Relaxed structures: Zn0.3125Cd0.6875Se/Cd0.75Mg0.25S0.75Se0.25 on InP(001)

Each layer is strained to the substrate's lattice, and an alloy is one quasirandom cell.

Bulk Cd0.75Mg0.25S0.75Se0.25, strained in its (001) plane (12 Cd, 4 Mg, 12 S and 4 Se atoms), relaxed in r2SCAN+rVV10:
32
Lattice="8.3226 0 0 0 8.3226 0 0 0 11.6978" pbc="T T T"
Mg 4.16 0.014 0.74
Mg 4.093 4.157 0.652
Cd 8.319 0.063 0.805
Cd 0.054 4.091 0.752
S 2.151 0.011 2.145
S 6.169 0.007 2.159
S 2.163 4.149 2.157
Se 6.162 4.153 2.169
Cd 2.105 2.075 3.62
Cd 2.101 6.246 3.601
Cd 6.213 2.022 3.708
Cd 6.221 6.299 3.693
S 4.126 2.009 5.148
S 0.027 2.071 5.079
S 0.028 6.252 5.085
S 4.131 6.299 5.153
Mg 4.101 0.001 6.53
Cd 4.119 4.148 6.514
Cd 0.045 4.16 6.541
Cd 0.047 0.002 6.572
S 2.153 0.015 7.992
Se 6.171 0.086 8.032
S 2.095 4.143 8.044
Se 6.23 4.093 8.084
Cd 2.169 6.26 9.445
Cd 2.13 2.058 9.515
Cd 6.142 6.266 9.551
Mg 6.232 2.073 9.652
S 8.32 2.059 10.927
S 4.195 2.065 11.042
Se 0.028 6.257 10.968
S 4.119 6.265 11.09

A superlattice of the two layers (33 Cd, 6 Mg, 19 S, 29 Se and 9 Zn atoms), relaxed in r2SCAN:
96
Lattice="8.3226 0 0 0 8.3226 0 0 0 35.79" pbc="T T T"
Zn 4.182 0.019 0.697
Zn 8.301 0.02 0.687
Zn 8.29 4.142 0.669
Cd 4.199 4.164 0.673
Se 2.075 8.322 1.988
Se 6.247 0.089 2.097
Se 1.968 4.172 2.058
Se 6.357 4.07 2.186
Cd 2.07 2.062 3.625
Zn 6.269 2.055 3.612
Cd 2.058 6.271 3.634
Cd 6.259 6.268 3.669
Se 4.274 2.081 5.083
Se 8.219 2.066 5.117
Se 4.137 6.237 5.247
Se 0.019 6.234 5.284
Cd 0.016 0.046 6.806
Cd 4.136 0.054 6.794
Cd 0.019 4.093 6.82
Cd 4.14 4.103 6.806
Se 6.242 0.005 8.367
Se 6.239 4.155 8.396
Se 2.068 0.114 8.462
Se 2.08 4.031 8.492
Zn 2.053 2.054 9.979
Cd 6.275 2.066 9.992
Cd 2.047 6.248 9.972
Cd 6.277 6.256 9.976
Se 4.055 1.972 11.408
Se 0.109 2.083 11.522
Se 4.172 6.344 11.539
Se 8.312 6.234 11.652
Zn 0.001 0.037 12.943
Zn 4.172 0.039 12.921
Cd 4.172 4.113 12.94
Zn 0.005 4.12 12.96
Se 2.097 0.012 14.254
Se 6.237 0.129 14.318
Se 6.349 4.037 14.431
Se 1.983 4.157 14.389
Cd 2.107 2.037 15.938
Zn 6.247 2.052 15.894
Cd 2.091 6.295 15.912
Cd 6.237 6.276 15.855
Se 8.217 2.039 17.373
Se 4.294 2.058 17.425
Se 4.177 6.264 17.519
Se 8.311 6.267 17.474
Mg 4.123 4.14 18.932
Mg 4.195 0.019 19.012
Cd 0.025 4.124 18.988
Cd 8.292 0.024 19.071
S 2.155 0.014 20.39
S 2.154 4.146 20.397
S 6.168 0.002 20.473
Se 6.166 4.157 20.474
Cd 2.102 2.075 21.895
Cd 2.108 6.247 21.875
Cd 6.221 2.023 22.018
Cd 6.219 6.297 22.014
S 4.118 2.01 23.446
S 0.039 2.071 23.388
S 0.043 6.254 23.389
S 4.118 6.304 23.462
Mg 4.092 0.007 24.845
Cd 4.118 4.147 24.831
Cd 0.047 0.002 24.897
Cd 0.048 4.163 24.862
S 2.157 0.017 26.323
Se 6.16 0.083 26.359
S 2.099 4.146 26.371
Se 6.227 4.091 26.41
Cd 2.177 6.259 27.787
Cd 2.127 2.064 27.855
Cd 6.133 6.263 27.896
Mg 6.211 2.072 27.986
S 8.307 2.074 29.259
Se 0.03 6.251 29.304
S 4.184 2.075 29.401
S 4.114 6.256 29.454
Mg 4.076 4.155 30.747
Mg 4.14 0.016 30.794
Cd 0.007 0.068 30.828
Cd 0.062 4.095 30.811
S 2.132 0.012 32.22
S 6.18 0.012 32.177
Se 6.169 4.161 32.234
S 2.148 4.16 32.272
Cd 6.248 2.007 33.749
Cd 2.071 2.062 33.73
Cd 2.058 6.273 33.739
Cd 6.261 6.328 33.743
S 4.16 1.955 35.181
S 8.32 2.072 35.232
S 4.172 6.383 35.189
S 8.306 6.255 35.261
